Relaxed structures from a DFT study of an As dangling bond (backed by two Ga) near the interface of Al2O3 on As-terminated GaAs(001)

They can include metastable forms and reference structures, such as a clean host or a free molecule. Learned potentials proposed many of the starting structures, and made any amorphous part.

A periodic cell (Al112As112Ga96H7O156, net moment 1 μB), relaxed in HSE06:
483
Lattice="11.3358 11.3358 0 -11.3358 11.3358 0 -0.0883 -0.3394 31.3893" pbc="T T T"
As -1.701 3.478 0.033
As -1.703 14.814 0.033
As 1.12 6.52 0.254
As -3.796 7.332 0.307
As -7.711 14.87 0.262
As 3.624 14.87 0.263
As 1.118 17.856 0.254
As -3.795 18.668 0.305
As -10.468 11.749 0.378
As 0.867 11.748 0.379
H 0.05 5.466 0.5
H 0.048 16.802 0.501
As -1.01 21.368 0.55
As -1.01 10.031 0.551
As -6.475 10.16 0.735
As 4.861 10.16 0.736
As -4.771 11.931 0.911
As 6.565 11.932 0.911
Ga -2.755 5.295 1.389
Ga -2.757 16.631 1.388
Ga -0.169 2.541 1.626
Ga -0.17 13.876 1.627
Ga 2.711 5.287 1.69
Ga -5.957 14.024 1.744
Ga 5.379 14.024 1.744
Ga 2.709 16.623 1.69
Ga 0.043 8.072 1.796
Ga 0.042 19.409 1.796
Ga -5.44 8.184 1.876
Ga 5.897 8.184 1.875
Ga -8.58 11.029 1.876
Ga 2.756 11.028 1.877
Ga -2.76 10.95 2.072
Ga 8.576 10.95 2.071
As 4.237 6.75 3.048
As -4.264 15.32 2.994
As 7.072 15.319 2.995
As 4.236 18.086 3.049
As -1.491 6.688 3.113
As -1.493 18.025 3.113
As 1.326 3.866 3.153
As 1.442 9.491 3.242
As 1.325 15.202 3.153
As 1.441 20.828 3.241
As -7.212 12.513 3.275
As -1.4 12.509 3.291
As 4.125 12.512 3.276
As 9.936 12.509 3.291
As -4.191 9.546 3.448
As 7.146 9.546 3.446
Ga -5.685 16.672 4.502
Ga 5.65 16.671 4.502
Ga -0.064 5.304 4.564
Ga 2.869 8.082 4.622
Ga 0.002 10.979 4.628
Ga -2.931 13.919 4.577
Ga 8.406 13.917 4.578
Ga -0.065 16.641 4.564
Ga 2.868 19.419 4.622
Ga 0.001 22.315 4.63
Ga -2.782 8.052 4.716
Ga -5.732 11.048 4.657
Ga 5.605 11.047 4.657
Ga -8.624 13.886 4.688
Ga 2.712 13.886 4.687
Ga -2.782 19.388 4.717
As -1.483 3.933 6.032
As -4.305 6.691 6.047
As 1.395 6.693 6.005
As -7.121 9.572 6.04
As 4.216 9.571 6.04
As -4.289 12.464 6.03
As 7.05 12.461 6.031
As -7.111 15.295 6.001
As -1.485 15.271 6.032
As 4.226 15.294 6.001
As -4.305 18.028 6.047
As 1.393 18.03 6.005
As -1.398 9.556 6.059
As -9.966 12.399 6.083
As 1.371 12.398 6.082
As -1.399 20.893 6.06
Ga 0.017 8.133 7.45
Ga -2.86 11.001 7.433
Ga 8.477 11 7.439
Ga -5.716 13.869 7.442
Ga 5.621 13.866 7.44
Ga -0.072 2.489 7.459
Ga -2.882 5.312 7.486
Ga 2.809 5.327 7.469
Ga -5.693 8.163 7.452
Ga 5.643 8.163 7.456
Ga -8.531 10.985 7.485
Ga 2.806 10.983 7.484
Ga -0.073 13.826 7.455
Ga -2.884 16.649 7.488
Ga 2.808 16.663 7.466
Ga 0.015 19.471 7.452
As 1.376 3.895 8.871
As -1.438 6.746 8.86
As 4.218 6.761 8.885
As 1.395 9.548 8.888
As -4.274 9.584 8.863
As 7.063 9.58 8.87
As -7.104 12.431 8.867
As -1.466 12.408 8.887
As 4.234 12.428 8.865
As 9.873 12.406 8.894
As -4.301 15.241 8.898
As 1.374 15.232 8.867
As 7.038 15.237 8.895
As -1.441 18.084 8.862
As 4.217 18.098 8.881
As 1.393 20.886 8.889
Ga -0.047 5.316 10.289
Ga -2.856 8.155 10.284
Ga 2.804 8.158 10.33
Ga -5.675 11.026 10.289
Ga -0.045 10.957 10.285
Ga 5.66 11.024 10.293
Ga -8.533 13.826 10.303
Ga -2.886 13.823 10.315
Ga 2.804 13.825 10.293
Ga 8.452 13.822 10.318
Ga -5.696 16.688 10.305
Ga -0.048 16.652 10.287
Ga 5.639 16.684 10.294
Ga -2.856 19.489 10.296
Ga 2.803 19.495 10.326
Ga -0.04 22.293 10.297
As -1.501 3.948 11.721
As -4.252 6.732 11.722
As 1.377 6.709 11.723
As -7.105 9.616 11.693
As -1.477 9.566 11.729
As 4.229 9.613 11.7
As -9.944 12.371 11.689
As 1.387 12.37 11.674
As -7.112 15.276 11.709
As -1.505 15.286 11.716
As 4.223 15.276 11.7
As 1.378 18.044 11.717
As -4.254 18.069 11.739
As -1.475 20.9 11.738
As -4.262 12.406 11.758
As 7.077 12.402 11.761
Ga -0.09 2.45 13.023
Ga -0.083 13.792 13.007
Ga -0.09 8.092 13.112
Ga -5.657 8.211 13.063
Ga 5.68 8.221 13.083
Ga -5.657 13.903 13.123
Ga 5.678 13.903 13.112
Ga -0.084 19.423 13.116
Ga 2.796 5.313 13.169
Ga -8.495 11.015 13.161
Ga -2.855 10.978 13.215
Ga 2.821 11.012 13.15
Ga 8.484 10.979 13.227
Ga 2.798 16.648 13.162
Ga -2.899 5.33 13.252
Ga -2.898 16.655 13.265
As 1.353 3.773 14.445
As 1.355 15.11 14.438
As 4.285 6.814 14.502
As 1.351 9.508 14.472
As -1.405 12.449 14.534
As -7.072 12.528 14.522
As 4.243 12.53 14.498
As 4.289 18.146 14.493
As 1.373 20.837 14.463
As 7.026 9.544 14.631
As -4.335 9.555 14.604
As 9.946 12.425 14.558
As -1.445 6.741 14.677
As -4.306 15.21 14.717
As 7.03 15.221 14.695
As -1.44 18.068 14.675
Ga -0.122 5.041 15.912
Ga 2.813 8.18 15.908
Ga 0.084 11.021 15.9
Ga 5.646 11.136 15.92
Ga -0.118 16.375 15.909
Ga 2.829 19.516 15.904
Ga 0.103 22.303 15.923
Ga -5.654 11.158 15.969
Ga -8.548 13.839 16.01
Ga 2.784 13.839 16.002
Ga 5.48 16.648 16.025
Ga -5.856 16.652 16.036
Ga -2.861 8.23 16.101
Ga -2.811 13.75 16.139
Ga 8.529 13.763 16.105
Ga -2.805 19.563 16.138
As 1.917 6.072 16.999
As 1.925 17.407 16.993
As -7.652 10.207 17.153
As -1.812 10.173 17.156
As 3.666 10.21 17.153
As 9.539 10.179 17.154
As 3.672 4.372 17.446
As -9.473 11.93 17.41
As 1.848 11.939 17.409
As 3.676 15.703 17.438
As -1.208 3.589 17.516
As -4.289 6.676 17.516
As -1.196 14.924 17.52
As -4.279 18.01 17.516
As -4.091 12.144 17.567
As 7.028 12.354 17.568
H 5.935 13.437 17.76
H 1.45 6.347 18.41
H 1.464 17.677 18.406
Al -2.631 5.208 18.593
Al -2.63 16.536 18.595
Al -1.305 9.849 19.435
Al -1.306 21.175 19.416
Al -7.105 10.253 19.497
Al 4.229 10.254 19.498
O -1.596 6.112 19.698
Al -4.948 7.387 19.732
Al 6.391 7.384 19.728
O -1.599 17.445 19.701
O -0.444 8.336 19.943
O -6.282 8.717 20.007
O 5.053 8.718 20.002
O -0.443 19.666 19.954
O -2.92 10.118 20.142
O 8.402 10.128 20.125
O -6.037 11.611 20.086
O 5.298 11.613 20.094
O -3.148 4.337 20.155
O 2.226 7.479 20.245
O -8.771 10.295 20.181
O 2.566 10.299 20.18
Al -4.059 11.459 20.249
O -3.144 15.665 20.156
O 2.226 18.813 20.246
Al 7.269 11.462 20.275
O -8.611 13.317 20.268
O 2.727 13.317 20.272
Al 1.184 9.068 20.398
O 0.061 10.651 20.419
Al -9.857 11.898 20.411
Al 1.481 11.9 20.419
O -5.86 14.574 20.414
O 5.479 14.575 20.427
Al 1.181 20.402 20.4
O 0.057 21.983 20.421
O -6.214 6.25 20.461
O 5.123 6.25 20.459
O 0.259 1.955 20.609
O 0.359 4.625 20.629
O -3.064 12.927 20.566
O 8.258 12.935 20.563
Al -6.893 13.118 20.568
Al 4.442 13.121 20.579
O 0.263 13.291 20.615
O 0.36 15.961 20.632
Al -7.401 7.545 20.708
Al 3.936 7.544 20.706
O 2.843 4.672 20.819
Al 1.553 5.897 20.803
O -3.597 7.742 20.797
O 7.74 7.744 20.795
Al -4.088 14.387 20.792
Al 7.25 14.401 20.814
O 2.844 16.008 20.822
Al 1.552 17.234 20.807
Al 1.533 3.256 20.946
Al -1.447 4.757 20.925
Al -1.749 7.42 20.92
Al -1.448 16.091 20.927
Al -1.748 18.755 20.921
Al 1.533 14.594 20.95
Al 4.594 4.685 21.133
Al 4.593 16.024 21.14
Al -1.351 1.658 21.287
Al -1.348 12.994 21.293
Al -3.461 9.242 21.856
Al 7.873 9.241 21.854
O -1.642 3.266 22.064
O -1.728 8.895 22.148
O -4.132 10.919 22.106
O 7.206 10.921 22.113
O -1.636 14.603 22.069
O -1.733 20.237 22.146
O -1.595 6.054 22.175
O 1.056 9.043 22.171
O -1.595 17.39 22.177
O 1.056 20.379 22.173
O -9.56 11.951 22.283
O 1.779 11.95 22.287
O -6.934 13.029 22.341
O 4.403 13.03 22.349
O -7.568 7.718 22.441
O 3.768 7.72 22.439
Al -0.404 10.116 22.389
Al -0.405 21.457 22.381
O 1.331 6.362 22.517
O -1.182 11.735 22.503
O 10.146 11.739 22.5
O 1.332 17.698 22.521
O -4.326 14.237 22.574
O 7.013 14.241 22.589
O -6.485 15.851 22.85
O 1.476 3.437 22.892
O 1.479 14.772 22.895
O 4.853 15.852 22.856
Al 2.076 7.909 23.016
O -7.203 10.236 22.966
O 4.139 10.238 22.961
Al -7.929 11.725 23.019
Al 3.409 11.724 23.026
Al 2.076 19.247 23.017
O -4.652 8.527 23.168
O 6.683 8.527 23.167
Al -6.393 8.809 23.27
Al 4.943 8.809 23.269
Al -2.766 3.06 23.413
Al -5.885 13.946 23.43
Al 5.451 13.947 23.44
Al -2.773 14.396 23.405
Al 1.345 1.791 23.568
Al 1.346 13.126 23.571
Al 1.312 5.051 23.705
Al -3.819 11.562 23.732
Al 7.519 11.562 23.741
Al 1.312 16.387 23.709
Al -1.797 5.931 23.899
Al -1.799 17.264 23.901
O -0.134 10.322 24.192
O -2.695 12.884 24.219
O 8.642 12.884 24.227
O -0.132 21.662 24.186
O -2.844 4.508 24.362
O -5.316 12.27 24.356
O 6.021 12.271 24.36
O -2.849 15.842 24.359
O -2.577 7.389 24.458
Al -1.288 11.743 24.527
Al 10.05 11.743 24.528
O -8.592 12.468 24.492
O 2.743 12.466 24.497
O -2.579 18.724 24.457
O -0.029 1.792 24.613
Al 4.607 5.048 24.583
O -0.235 5.36 24.649
O 2.765 5.594 24.584
O -2.678 10.417 24.553
O 8.66 10.417 24.557
O -0.029 13.126 24.614
Al 4.607 16.386 24.589
O 2.766 16.928 24.588
O 2.062 8.478 24.67
O -0.237 16.694 24.652
O 2.062 19.813 24.671
Al -4.591 7.667 24.816
Al 6.746 7.667 24.814
O -6.402 8.241 24.939
O 4.934 8.242 24.938
O -6.361 14.654 24.943
O 4.969 14.654 24.949
O -5.047 5.935 25.017
O -5.049 17.271 25.014
Al -2.213 8.891 25.33
Al -2.213 20.225 25.33
Al 0.783 9.514 25.397
Al 0.783 20.852 25.392
Al -3.835 4.892 25.829
Al -7.848 9.005 25.799
Al 3.488 9.004 25.8
Al -3.838 16.226 25.826
O -7.083 10.597 25.948
O 4.252 10.597 25.948
Al -5.721 11.701 25.987
Al 5.614 11.702 25.991
Al -8.474 11.877 26.176
Al 2.861 11.876 26.181
O -3.753 8.518 26.259
O 7.582 8.518 26.259
O -0.603 8.749 26.288
O -0.603 20.086 26.285
Al -0.012 1.976 26.391
Al 2.741 6.028 26.371
O -9.416 10.341 26.384
O 1.921 10.339 26.387
Al -0.013 13.311 26.392
Al 2.741 17.364 26.374
O 4.154 5.031 26.472
Al -0.508 5.112 26.484
O -1.03 11.848 26.506
O 10.309 11.849 26.505
Al -0.509 16.447 26.486
O 4.157 16.371 26.478
O -2.341 5.608 26.6
O -2.344 16.941 26.597
Al -6.593 14.718 26.718
Al 4.742 14.72 26.723
O 1.713 1.861 26.817
O -6.872 12.851 26.827
O 4.463 12.85 26.83
O 1.711 13.195 26.82
O -4.351 11.393 26.924
O 6.985 11.392 26.925
O -0.707 3.459 26.967
O 1.145 5.609 26.951
O 3.174 7.679 26.957
O -0.708 14.793 26.969
O -4.775 15.172 26.957
O 6.562 15.173 26.958
O 1.145 16.943 26.952
O 3.173 19.016 26.958
Al -3.612 8.399 27.984
Al 7.724 8.4 27.983
Al -0.214 8.684 28.103
Al -0.214 20.021 28.101
Al -1.002 11.647 28.274
Al 10.336 11.648 28.273
Al -2.499 5.645 28.376
O -7.558 14.487 28.412
O 3.779 14.488 28.413
Al -2.501 16.981 28.374
O -3.902 6.735 28.487
O -3.903 18.072 28.486
Al 1.73 2.353 28.559
O -0.778 5.507 28.642
O -1.921 8.602 28.616
Al -4.391 11.465 28.636
Al 6.945 11.465 28.637
Al 1.725 13.687 28.562
O -0.78 16.844 28.639
O -1.921 19.939 28.614
O -0.121 1.766 28.723
O 1.046 7.618 28.671
Al 2.965 7.708 28.749
O 0.201 10.339 28.663
Al -6.881 12.732 28.731
Al 4.455 12.732 28.734
O -0.123 13.101 28.726
Al -4.522 14.907 28.728
Al 6.815 14.908 28.729
O 1.046 18.953 28.671
Al 2.964 19.044 28.75
O 0.202 21.675 28.661
O -2.854 4.021 28.877
Al 1.056 5.736 28.882
O -2.855 15.357 28.877
Al 1.056 17.072 28.882
O -6.189 11.095 28.994
O 5.146 11.096 28.995
O -5.094 13.264 28.979
O 6.242 13.264 28.981
Al -0.775 3.535 29.054
O 1.078 3.893 29.13
O 2.918 5.898 29.058
O -2.53 11.346 29.107
O 8.808 11.347 29.107
O -8.664 12.227 29.064
O 2.671 12.227 29.066
Al -0.778 14.87 29.054
O 1.076 15.228 29.131
O 2.917 17.234 29.059
O -4.22 9.533 29.211
O 7.117 9.534 29.211
O -6.493 7.793 29.286
O 4.843 7.793 29.285
O -8.392 9.428 29.371
O 2.943 9.428 29.371
O -5.667 16.199 29.393
O 5.67 16.199 29.395
Al 3.911 4.49 29.618
Al -9.579 10.749 29.552
Al 1.756 10.749 29.553
Al 3.912 15.827 29.619
Al -5.224 6.575 29.734
Al 6.111 6.575 29.733
Al -6.58 9.547 29.734
Al 4.755 9.547 29.734
Al -2.536 9.726 29.952
Al 8.802 9.727 29.95
H -4.483 11.766 30.845
H 6.853 11.766 30.845

A periodic cell (Al112As112Ga96H7O156, charge -1), relaxed in HSE06:
483
Lattice="11.3358 11.3358 0 -11.3358 11.3358 0 -0.0883 -0.3394 31.3893" pbc="T T T"
As -1.697 3.48 0.035
As -1.703 14.817 0.037
As 1.125 6.527 0.258
As -3.797 7.332 0.307
As -7.711 14.876 0.262
As 3.625 14.875 0.263
As 1.119 17.86 0.255
As -3.8 18.665 0.309
As -10.468 11.748 0.378
As 0.866 11.746 0.38
H 0.053 5.472 0.497
As -1.013 10.03 0.55
H 0.048 16.806 0.499
As -1.011 21.368 0.551
As -6.475 10.158 0.734
As 4.86 10.159 0.737
As -4.772 11.931 0.911
As 6.563 11.932 0.914
Ga -2.754 5.295 1.392
Ga -2.757 16.631 1.393
Ga -0.168 2.54 1.631
Ga -0.171 13.876 1.63
Ga 2.711 5.289 1.695
Ga -5.958 14.025 1.744
Ga 5.377 14.026 1.746
Ga 2.708 16.625 1.693
Ga 0.042 8.074 1.8
Ga 0.042 19.409 1.8
Ga -5.44 8.184 1.877
Ga 5.895 8.184 1.881
Ga -8.579 11.027 1.877
Ga 2.755 11.028 1.879
Ga -2.761 10.949 2.073
Ga 8.576 10.95 2.075
As -4.265 15.318 2.997
As 7.072 15.32 2.998
As -1.491 6.689 3.117
As 4.236 6.751 3.055
As -1.492 18.025 3.117
As 4.236 18.086 3.052
As 1.327 3.866 3.158
As 1.442 9.492 3.246
As 1.325 15.202 3.156
As 1.443 20.827 3.244
As -7.211 12.512 3.277
As -1.401 12.507 3.293
As 4.124 12.513 3.279
As 9.936 12.508 3.296
As -4.191 9.546 3.45
As 7.145 9.547 3.452
Ga -5.685 16.67 4.508
Ga 5.651 16.672 4.508
Ga -0.064 5.305 4.57
Ga 2.868 8.083 4.629
Ga 0.001 10.979 4.635
Ga -2.931 13.917 4.582
Ga 8.405 13.919 4.584
Ga -0.064 16.64 4.57
Ga 2.869 19.419 4.628
Ga 0.004 22.314 4.635
Ga -2.782 8.052 4.721
Ga -5.732 11.048 4.662
Ga 5.604 11.05 4.665
Ga -8.622 13.885 4.692
Ga 2.712 13.886 4.693
Ga -2.782 19.387 4.722
As -1.484 3.935 6.039
As 1.394 6.694 6.012
As -7.119 9.572 6.045
As 4.215 9.572 6.046
As -4.288 12.463 6.035
As 7.047 12.466 6.039
As -7.109 15.293 6.006
As -1.484 15.269 6.037
As 4.226 15.295 6.006
As 1.395 18.029 6.01
As -4.304 6.693 6.053
As -1.399 9.557 6.064
As -9.963 12.397 6.088
As 1.37 12.398 6.087
As -4.303 18.025 6.052
As -1.396 20.891 6.064
Ga -2.859 11 7.444
Ga 8.48 10.999 7.44
Ga -0.07 2.489 7.463
Ga -2.882 5.315 7.497
Ga 2.81 5.325 7.474
Ga 0.016 8.134 7.46
Ga -5.69 8.166 7.463
Ga 5.644 8.161 7.46
Ga -8.527 10.984 7.495
Ga 2.804 10.984 7.494
Ga -0.074 13.823 7.465
Ga -5.714 13.867 7.452
Ga 5.62 13.873 7.455
Ga -2.882 16.646 7.497
Ga 2.81 16.663 7.476
Ga 0.018 19.469 7.462
As 1.378 3.893 8.873
As -1.441 6.75 8.871
As 4.221 6.758 8.887
As -4.272 9.585 8.875
As 1.393 9.55 8.897
As 7.067 9.579 8.867
As -7.099 12.428 8.876
As -1.466 12.406 8.898
As 4.231 12.43 8.875
As 9.874 12.405 8.894
As -4.297 15.236 8.906
As 1.375 15.231 8.873
As 7.036 15.247 8.91
As -1.438 18.079 8.869
As 4.219 18.1 8.889
As 1.398 20.885 8.898
Ga -0.044 5.314 10.293
Ga -2.853 8.162 10.306
Ga 2.806 8.154 10.333
Ga -5.668 11.029 10.309
Ga -0.048 10.956 10.306
Ga 5.667 11.023 10.292
Ga -8.53 13.824 10.311
Ga -2.886 13.817 10.334
Ga 2.797 13.825 10.311
Ga 8.455 13.823 10.321
Ga -0.047 16.646 10.3
Ga -5.695 16.684 10.312
Ga 5.643 16.702 10.32
Ga -2.856 19.485 10.299
Ga 2.81 19.495 10.343
Ga -0.04 22.293 10.302
As -1.501 3.948 11.72
As 1.382 6.704 11.723
As -7.1 9.617 11.708
As 4.241 9.609 11.691
As -9.947 12.371 11.691
As 1.377 12.375 11.694
As -7.106 15.27 11.715
As -1.501 15.279 11.729
As 4.224 15.279 11.708
As 1.379 18.042 11.725
As -4.249 18.064 11.741
As -1.475 20.896 11.739
As -4.259 6.761 11.755
As -1.481 9.571 11.755
As -4.255 12.401 11.783
As 7.079 12.402 11.761
Ga -0.088 2.454 13.029
Ga -0.082 8.086 13.119
Ga 5.681 8.211 13.086
Ga -5.641 8.263 13.127
Ga 2.837 11.01 13.14
Ga -0.111 13.775 13.052
Ga -5.652 13.904 13.147
Ga 5.683 13.905 13.117
Ga -0.088 19.418 13.124
Ga 2.801 5.307 13.174
Ga -8.499 11.016 13.167
Ga 8.485 10.977 13.228
Ga 2.8 16.65 13.175
Ga -2.892 5.335 13.254
Ga -2.849 10.984 13.271
Ga -2.905 16.641 13.275
As 1.396 9.491 14.45
As 1.359 15.104 14.444
As 1.36 3.768 14.452
As 4.301 6.794 14.505
As -7.078 12.517 14.524
As 4.251 12.527 14.496
As 4.289 18.157 14.5
As 1.365 20.835 14.463
As 7.032 9.537 14.628
As -1.4 12.431 14.609
As 9.942 12.427 14.557
As -1.439 6.733 14.674
As -4.328 9.602 14.7
As -4.274 15.184 14.733
As 7.032 15.229 14.694
As -1.44 18.056 14.679
Ga -0.111 5.046 15.912
Ga 2.831 8.162 15.905
Ga 0.128 10.95 15.911
Ga 5.657 11.132 15.916
Ga -0.124 16.354 15.919
Ga 2.822 19.519 15.912
Ga 0.096 22.303 15.925
Ga -8.538 13.827 16.016
Ga 2.793 13.834 16.008
Ga -5.838 16.614 16.029
Ga 5.485 16.662 16.031
Ga -2.798 8.243 16.135
Ga -5.66 11.249 16.077
Ga 8.53 13.771 16.104
Ga -2.806 19.551 16.142
Ga -2.86 13.672 16.264
As 1.934 6.06 17.001
As 1.92 17.403 16.993
As -1.753 10.165 17.143
As 3.689 10.195 17.149
As -7.678 10.205 17.155
As 9.529 10.175 17.15
As -9.493 11.93 17.415
As 1.877 11.925 17.405
As 3.679 15.708 17.437
As -1.207 3.596 17.514
As 3.694 4.348 17.45
As -4.281 6.683 17.509
As -1.189 14.913 17.538
As -4.281 18.001 17.513
As 7.03 12.359 17.564
As -4.566 12.647 17.747
H 5.932 13.439 17.751
H 1.462 6.343 18.41
H 1.464 17.671 18.409
Al -2.639 5.21 18.588
Al -2.633 16.523 18.594
Al -1.271 9.826 19.396
Al -1.32 21.176 19.415
Al -7.139 10.241 19.498
Al 4.239 10.248 19.493
O -1.611 6.116 19.696
Al -4.956 7.39 19.72
Al 6.392 7.375 19.725
O -1.603 17.442 19.697
O -0.455 19.666 19.948
O -0.425 8.317 19.967
O -6.304 8.702 19.989
O 5.062 8.717 20.009
O -2.893 10.126 20.097
O 8.387 10.123 20.123
Al -4.02 11.493 20.06
O -6.118 11.576 20.113
O 5.304 11.611 20.095
O -3.15 4.332 20.151
O 2.235 7.482 20.246
O -8.807 10.284 20.176
O 2.583 10.294 20.184
O -3.152 15.666 20.157
O 2.215 18.807 20.246
Al 7.261 11.461 20.276
O -8.635 13.322 20.261
O 2.734 13.316 20.268
Al 1.194 9.066 20.402
O 0.079 10.64 20.413
Al -9.874 11.899 20.403
Al 1.49 11.894 20.409
O -5.888 14.583 20.426
O 5.48 14.571 20.427
Al 1.165 20.396 20.398
O 0.03 21.985 20.432
O -6.214 6.241 20.457
O 5.12 6.249 20.459
O -3.023 12.93 20.548
Al -6.908 13.114 20.536
O 0.243 1.957 20.608
O 0.35 4.63 20.625
O 8.253 12.931 20.567
Al 4.445 13.117 20.578
O 0.275 13.285 20.608
O 0.36 15.958 20.629
Al -7.408 7.53 20.699
Al 3.941 7.544 20.709
Al -4.106 14.36 20.733
O 2.832 4.678 20.816
Al 1.544 5.904 20.794
O 7.736 7.738 20.797
O -3.605 7.759 20.779
Al 7.249 14.399 20.814
O 2.844 16.006 20.82
Al 1.547 17.229 20.805
Al 1.524 3.26 20.936
Al -1.455 4.761 20.919
Al -1.757 7.428 20.917
Al 1.534 14.591 20.941
Al -1.452 16.084 20.919
Al -1.754 18.749 20.917
Al 4.584 4.684 21.131
Al 4.593 16.019 21.136
Al -1.359 1.658 21.29
Al -1.339 12.994 21.282
Al 7.867 9.238 21.849
Al -3.463 9.283 21.804
O -1.65 3.269 22.065
O -1.739 8.905 22.138
O -4.127 10.936 22.062
O 7.201 10.918 22.116
O -1.617 14.605 22.065
O -1.74 20.237 22.144
O -1.604 6.056 22.171
O 1.065 9.048 22.177
O -1.593 17.388 22.172
O 1.042 20.372 22.172
O -9.573 11.95 22.279
O 1.788 11.947 22.282
O -6.954 13.038 22.327
O 4.407 13.027 22.348
O -7.568 7.714 22.433
O 3.771 7.72 22.443
Al -0.405 10.113 22.374
Al -0.413 21.459 22.373
O 1.327 6.366 22.513
O -1.16 11.74 22.499
O 10.133 11.742 22.508
O -4.332 14.23 22.537
O 1.333 17.695 22.52
O 7.011 14.242 22.591
O -6.494 15.86 22.849
O 1.468 3.439 22.887
O 1.482 14.768 22.891
O 4.852 15.848 22.854
Al 2.078 7.908 23.015
O -7.248 10.223 23.003
O 4.142 10.238 22.984
Al -7.934 11.731 23.003
Al 3.411 11.723 23.025
Al 2.076 19.249 23.008
O -4.653 8.539 23.153
O 6.684 8.523 23.169
Al -6.392 8.812 23.256
Al 4.945 8.806 23.273
Al -2.769 3.062 23.416
Al -5.888 13.949 23.402
Al 5.449 13.95 23.438
Al -2.786 14.398 23.37
Al 1.342 1.792 23.56
Al 1.343 13.121 23.559
Al 1.31 5.052 23.695
Al -3.826 11.566 23.683
Al 7.516 11.563 23.741
Al 1.312 16.382 23.702
Al -1.799 5.935 23.892
Al -1.8 17.257 23.892
O -0.147 10.31 24.187
O -2.701 12.888 24.191
O 8.637 12.887 24.234
O -0.141 21.657 24.183
O -5.319 12.264 24.336
O -2.856 15.837 24.343
O -2.843 4.51 24.364
O 6.018 12.271 24.363
O -2.577 7.392 24.454
O -2.686 10.429 24.54
Al -1.298 11.745 24.498
Al 10.047 11.743 24.522
O -8.594 12.474 24.485
O 2.741 12.467 24.496
O -2.576 18.719 24.458
O -0.031 1.792 24.609
Al 4.607 5.045 24.577
O -0.237 5.361 24.642
O 2.761 5.594 24.58
O 8.655 10.419 24.56
O -0.029 13.12 24.606
Al 4.609 16.389 24.585
O -0.238 16.686 24.647
O 2.766 16.92 24.585
O 2.062 8.473 24.672
O 2.057 19.802 24.668
Al -4.586 7.675 24.796
Al 6.749 7.663 24.815
O -6.402 8.238 24.927
O 4.936 8.241 24.943
O -6.341 14.653 24.932
O 4.971 14.657 24.95
O -5.044 5.94 25.01
O -5.049 17.27 25.015
Al -2.213 8.905 25.31
Al -2.21 20.225 25.322
Al 0.779 9.513 25.39
Al 0.783 20.849 25.382
Al -3.835 4.9 25.828
Al -7.844 9.004 25.783
Al 3.487 9.002 25.797
Al -3.839 16.216 25.813
O -7.081 10.595 25.954
O 4.249 10.595 25.959
Al -5.715 11.7 25.968
Al 5.611 11.701 25.991
O -3.751 8.525 26.248
Al -8.473 11.875 26.163
Al 2.856 11.875 26.178
O 7.587 8.516 26.258
O -0.606 8.75 26.285
O -0.602 20.085 26.282
Al -0.009 1.977 26.384
Al 2.739 6.026 26.364
O -9.419 10.343 26.371
O 1.915 10.339 26.382
Al -0.017 13.307 26.376
Al 2.74 17.367 26.365
O 4.148 5.022 26.465
Al -0.508 5.11 26.471
O -1.035 11.853 26.507
O 10.309 11.853 26.506
Al -0.508 16.441 26.477
O 4.158 16.376 26.477
O -2.336 5.609 26.602
O -2.344 16.929 26.591
Al -6.587 14.713 26.704
Al 4.743 14.725 26.722
O 1.715 1.858 26.815
O -6.868 12.852 26.817
O 4.461 12.853 26.829
O 1.704 13.189 26.823
O 1.141 5.612 26.949
O -4.353 11.398 26.921
O 6.981 11.392 26.927
O 1.144 16.943 26.948
O -0.701 3.46 26.966
O 3.175 7.676 26.955
O -0.702 14.789 26.97
O -4.773 15.171 26.955
O 6.563 15.179 26.957
O 3.173 19.019 26.951
Al -3.608 8.401 27.971
Al 7.728 8.402 27.982
Al -0.214 8.688 28.096
Al -0.211 20.025 28.095
Al -1.004 11.651 28.272
Al 10.338 11.653 28.272
Al -2.494 5.646 28.377
O -7.557 14.485 28.408
O 3.788 14.492 28.412
Al -2.501 16.976 28.365
O -3.899 6.738 28.483
O -3.897 18.074 28.488
Al 1.734 2.354 28.554
O -1.919 8.602 28.614
Al -4.392 11.465 28.631
Al 6.945 11.468 28.637
Al 1.71 13.681 28.564
O -0.781 16.843 28.639
O -1.917 19.945 28.613
O -0.118 1.769 28.729
O -0.777 5.504 28.657
O 1.046 7.619 28.668
Al 2.965 7.709 28.746
O 0.2 10.341 28.662
Al -6.879 12.73 28.72
Al 4.454 12.736 28.731
O -0.128 13.1 28.745
Al -4.522 14.907 28.724
Al 6.815 14.911 28.727
O 1.045 18.954 28.666
Al 2.964 19.046 28.742
O 0.203 21.678 28.66
O -2.854 4.022 28.879
Al 1.056 5.738 28.877
O -2.854 15.354 28.877
Al 1.055 17.072 28.874
O -6.188 11.096 28.995
O 5.146 11.1 29
O -5.094 13.264 28.978
O 6.244 13.266 28.979
Al -0.769 3.538 29.055
O 1.084 3.894 29.128
O 2.918 5.899 29.055
O -2.532 11.345 29.107
O 8.809 11.352 29.106
O -8.661 12.228 29.063
O 2.67 12.23 29.068
Al -0.779 14.872 29.056
O 1.076 15.23 29.131
O 2.916 17.236 29.057
O -4.219 9.53 29.203
O 7.12 9.536 29.21
O -6.493 7.793 29.283
O 4.845 7.795 29.284
O -8.392 9.428 29.369
O 2.943 9.429 29.369
O -5.666 16.201 29.389
O 5.672 16.204 29.395
Al -9.577 10.751 29.55
Al 3.911 4.49 29.611
Al 1.755 10.749 29.552
Al 3.913 15.831 29.616
Al -5.221 6.579 29.728
Al 6.113 6.576 29.731
Al -6.58 9.546 29.73
Al 4.754 9.549 29.734
Al -2.537 9.724 29.947
Al 8.806 9.732 29.947
H -4.483 11.764 30.845
H 6.854 11.765 30.848
